Relaxed crystal structures

Ca3Au4Ga7 (Immm), relaxed in r2SCAN:
{"group": "Immm", "cell": {"a": 4.343, "b": 9.869, "c": 12.918}, "sites": [["Ca", "2a", 0, 0, 0], ["Ca", "4i", 0, 0, 0.3002], ["Ga", "4h", 0, 0.1994, 0.5], ["Ga", "2d", 0.5, 0, 0.5], ["Ga", "8l", 0, 0.2839, 0.14], ["Au", "8l", 0, 0.3584, 0.3393]]}

Y9Pt6Ga27H (Imm2), no spin, relaxed in r2SCAN:
{"group": "Imm2", "cell": {"a": 12.485, "b": 12.3, "c": 10.059}, "sites": [["Y", "2a", 0, 0, 0], ["Y", "4c", 0.3309, 0, 0.008], ["Y", "4d", 0, 0.3239, 0.0056], ["Y", "8e", 0.334, 0.3244, 0.0016], ["Pt", "2b", 0, 0.5, 0.2241], ["Pt", "2b", 0, 0.5, 0.7633], ["Pt", "4c", 0.1734, 0, 0.7351], ["Pt", "4c", 0.1537, 0, 0.2709], ["Ga", "2a", 0, 0, 0.4703], ["Ga", "4c", 0.3328, 0, 0.5376], ["Ga", "4d", 0, 0.158, 0.2683], ["Ga", "4d", 0, 0.1184, 0.711], ["Ga", "8e", 0.3311, 0.1174, 0.2969], ["Ga", "8e", 0.3339, 0.1389, 0.7376], ["Ga", "4d", 0, 0.3426, 0.3928], ["Ga", "4d", 0, 0.325, 0.6388], ["Ga", "8e", 0.3388, 0.3288, 0.3762], ["Ga", "8e", 0.3264, 0.3312, 0.6258], ["H", "2a", 0, 0, 0.2305]]}

Na3Pt4Ga7 (Immm), relaxed in r2SCAN:
{"group": "Immm", "cell": {"a": 4.226, "b": 9.228, "c": 13.008}, "sites": [["Na", "2a", 0, 0, 0], ["Na", "4i", 0, 0, 0.3063], ["Ga", "4h", 0, 0.2031, 0.5], ["Ga", "2d", 0.5, 0, 0.5], ["Pt", "8l", 0, 0.2746, 0.1152], ["Ga", "8l", 0, 0.3378, 0.3066]]}

Sr3Ag2Ga9 (Immm), relaxed in r2SCAN:
{"group": "Immm", "cell": {"a": 4.452, "b": 9.822, "c": 13.332}, "sites": [["Sr", "2a", 0, 0, 0], ["Sr", "4i", 0, 0, 0.3046], ["Ag", "4h", 0, 0.1969, 0.5], ["Ga", "2d", 0.5, 0, 0.5], ["Ga", "8l", 0, 0.2749, 0.1457], ["Ga", "8l", 0, 0.3659, 0.3389]]}

Ca3Cu2Ga9 (Immm), relaxed in r2SCAN:
{"group": "Immm", "cell": {"a": 4.262, "b": 9.542, "c": 12.478}, "sites": [["Ca", "2a", 0, 0, 0], ["Ca", "4i", 0, 0, 0.3037], ["Cu", "4h", 0, 0.1936, 0.5], ["Ga", "2d", 0.5, 0, 0.5], ["Ga", "8l", 0, 0.282, 0.1381], ["Ga", "8l", 0, 0.3651, 0.3445]]}

Ca3Cd2Ga9 (Immm), relaxed in r2SCAN:
{"group": "Immm", "cell": {"a": 4.33, "b": 9.942, "c": 13.254}, "sites": [["Ca", "2a", 0, 0, 0], ["Ca", "4i", 0, 0, 0.3084], ["Cd", "4h", 0, 0.2033, 0.5], ["Ga", "2d", 0.5, 0, 0.5], ["Ga", "8l", 0, 0.2739, 0.1518], ["Ga", "8l", 0, 0.3733, 0.3369]]}

NaCa2Zn2Ga9 (Immm), relaxed in r2SCAN:
{"group": "Immm", "cell": {"a": 4.289, "b": 9.667, "c": 12.787}, "sites": [["Na", "2a", 0, 0, 0], ["Ca", "4i", 0, 0, 0.3022], ["Zn", "4h", 0, 0.1908, 0.5], ["Ga", "2d", 0.5, 0, 0.5], ["Ga", "8l", 0, 0.2794, 0.1454], ["Ga", "8l", 0, 0.3678, 0.3447]]}

Ca3Au2Ga9 (Immm), relaxed in r2SCAN:
{"group": "Immm", "cell": {"a": 4.326, "b": 9.718, "c": 12.741}, "sites": [["Ca", "2a", 0, 0, 0], ["Ca", "4i", 0, 0, 0.3052], ["Au", "4h", 0, 0.1964, 0.5], ["Ga", "2d", 0.5, 0, 0.5], ["Ga", "8l", 0, 0.2785, 0.1436], ["Ga", "8l", 0, 0.3699, 0.3395]]}

Ca3Ag2Ga9 (Immm), relaxed in OFR2:
{"group": "Immm", "cell": {"a": 4.313, "b": 9.545, "c": 12.763}, "sites": [["Ca", "2a", 0, 0, 0], ["Ca", "4i", 0, 0, 0.299], ["Ag", "4h", 0, 0.1843, 0.5], ["Ga", "2d", 0.5, 0, 0.5], ["Ga", "8l", 0, 0.2793, 0.1447], ["Ga", "8l", 0, 0.3675, 0.3413]]}
